Relaxed surfaces of Si2Al15Ga16As31 (R3m)

Miller indices refer to the conventional cell with roughly a = 8.0 Å, c = 78.3 Å. A slab's termination, or an adsorbate's site, needn't be the most stable one. Unless it was free, the lattice is the bulk crystal's, which may come from another functional.

A (11-23) slab (45 Al, 93 As, 48 Ga and 6 Si atoms), relaxed in r2SCAN with the first 72 atoms held:
192
Lattice="13.8852 0 0 -2.3142 26.4661 0 0 0 25.8252" pbc="T T F"
As 10.422 0.946 10.828
As 3.479 0.951 10.8
As 2.314 14.137 10.807
As 9.257 14.144 10.808
Ga 12.762 1.685 10.867
Ga 4.628 14.945 10.931
Ga 11.574 14.952 10.932
Ga 5.819 1.667 10.984
As 5.787 4.117 11.302
As 12.73 4.118 11.297
As 4.628 17.378 11.304
As 11.577 17.388 11.305
Al 1.153 4.924 11.416
Al 8.096 4.922 11.43
Al 0 18.207 11.431
Al 6.942 18.171 11.425
As 1.157 7.359 11.796
As 8.099 7.359 11.797
As 6.946 20.604 11.798
As 0 20.661 11.807
Ga 3.472 8.167 11.918
Ga 10.415 8.167 11.922
Ga 2.337 21.429 11.924
Ga 9.257 21.427 11.924
As 3.471 10.603 12.293
As 10.414 10.603 12.293
As 9.257 23.846 12.295
As 2.359 23.869 12.298
Al 5.785 11.397 12.415
Al 12.728 11.397 12.415
Si 4.628 24.725 12.429
Al 11.54 24.718 12.428
As -0.016 0.645 12.795
Si 6.943 0.569 12.783
As -1.157 13.833 12.788
As 5.786 13.833 12.789
Ga 2.314 1.411 12.912
Ga 9.189 1.372 12.906
Ga 1.155 14.649 12.91
Ga 8.098 14.648 12.916
As 2.314 3.839 13.284
As 9.254 3.814 13.281
As 1.154 17.085 13.281
As 8.097 17.084 13.291
Al 4.636 4.62 13.404
Al 11.571 4.601 13.401
Al 3.471 17.868 13.406
Al 10.414 17.868 13.407
As 11.571 7.043 13.775
As 4.629 7.055 13.777
As 3.47 20.3 13.782
As 10.412 20.301 13.776
Ga -0.002 7.863 13.901
Ga 6.943 7.867 13.902
Ga -1.169 21.122 13.925
Ga 5.774 21.128 13.886
As 5.763 23.571 14.241
As 0 10.299 14.274
As 6.943 10.3 14.274
As -1.18 23.559 14.318
Al 2.314 11.097 14.396
Al 9.257 11.093 14.396
Al 1.172 24.41 14.436
Al 8.115 24.418 14.383
As 3.479 0.339 14.79
As 10.422 0.343 14.763
Ga 5.819 1.078 14.829
As 2.314 13.537 14.77
As 9.256 13.53 14.769
Ga 12.762 1.06 14.946
Ga 4.632 14.345 14.894
Ga 11.571 14.338 14.893
As 5.681 4.743 7.103
As 12.63 4.874 7.158
As 11.514 17.928 7.163
As 4.344 18.065 7.178
As 1.03 8.129 7.634
As 7.978 8.147 7.637
As -0.17 21.415 7.647
As 6.749 21.321 7.67
Ga 13.157 2.689 7.753
Ga 3.537 15.785 7.778
Al 7.616 5.753 7.891
Al -0.457 19.022 7.938
Al 0.865 5.763 7.975
Al 6.463 18.91 7.954
As 3.288 11.27 8.114
As 10.31 11.36 8.132
As 2.167 24.594 8.128
As 9.174 24.518 8.197
Si 11.602 24.912 8.203
Ga 10.087 8.973 8.443
Ga 8.904 22.139 8.445
Ga 1.94 22.217 8.445
Ga 3.173 8.876 8.457
As 6.688 1.348 8.615
As -1.221 14.609 8.632
As 5.615 14.423 8.667
Si -0.041 0.773 8.839
Al 5.393 12.008 8.942
Al 12.433 12.227 8.922
Ga 1.151 15.293 8.964
Al 4.248 25.433 8.99
Ga 1.945 2.028 9.302
As 2.373 4.417 9.296
As 9.235 4.454 9.255
Al 4.8 5.139 9.253
As 8.123 17.707 9.277
As 1.133 17.752 9.325
Al 10.566 18.426 9.272
Ga 8.819 2.054 9.382
Al 11.572 5.215 9.417
Ga 7.742 15.343 9.355
Al 3.448 18.536 9.404
As 4.647 7.574 9.841
As 11.595 7.649 9.811
As 3.48 20.944 9.834
As 10.42 20.851 9.835
Ga 6.962 8.44 9.86
Ga 0.031 8.47 9.884
Ga 5.798 21.721 9.905
Ga -1.156 21.772 9.882
As 0.024 10.895 10.311
As 6.983 10.875 10.33
Al 9.316 11.704 10.345
As -1.205 24.198 10.33
Al 1.152 24.976 10.336
Al 2.347 11.708 10.373
As 5.788 24.16 10.407
Al 8.168 24.974 10.38
As 5.806 3.515 15.28
As 12.771 3.509 15.286
As 4.68 16.775 15.293
As 11.6 16.777 15.286
Al 1.24 4.261 15.494
Al 8.136 4.27 15.463
Al 0.06 17.496 15.481
Al 7.038 17.526 15.489
As 1.209 6.732 15.744
As 8.121 6.733 15.748
As 7.012 20.009 15.732
As 0.026 19.966 15.757
Ga 10.438 7.493 15.926
Ga 2.341 20.73 15.935
Ga 9.35 20.811 15.944
Ga 3.534 7.557 15.95
As 10.475 9.919 16.169
As 2.363 23.154 16.175
As 9.386 23.298 16.243
As 3.533 10.025 16.266
Al 5.901 10.813 16.443
Al 12.739 10.816 16.417
Al 4.611 24.074 16.407
Si 11.68 24.144 16.395
Si 0.306 0.019 16.685
As 6.043 13.3 16.704
Ga 9.16 0.942 16.935
As 12.461 13.218 16.891
Ga 1.03 14.146 16.91
As 4.296 26.457 16.883
Ga 2.644 0.979 17.003
Al 11.225 4.327 16.964
Al 4.36 4.413 17.009
Ga 8.584 14.289 17.008
Al 3.13 17.566 16.982
Al 10.163 17.677 17.018
Ga -0.333 7.534 17.421
Ga 5.47 20.785 17.41
As 9.107 3.319 17.513
As 2.262 3.351 17.535
Ga 6.709 7.672 17.477
As 1.028 16.535 17.52
As 8.064 16.619 17.536
Ga -1.399 20.911 17.45
Al 1.053 24.277 17.823
Al 1.893 10.719 17.909
Al 9.121 10.948 17.855
Al 7.756 24.036 17.913
As 11.435 6.517 17.967
As 4.575 6.633 17.992
Ga 4.134 13.123 18.022
As 3.355 19.769 17.971
As 10.36 19.899 18.007
Ga 10.016 26.389 18.092
As -1.182 23.221 18.327
As -0.202 9.715 18.442
As 5.658 22.985 18.374
As 6.971 9.903 18.458
As 10.158 13.087 18.496
As 2.141 26.39 18.462
As 2.052 12.924 18.963
As 7.88 26.215 18.972
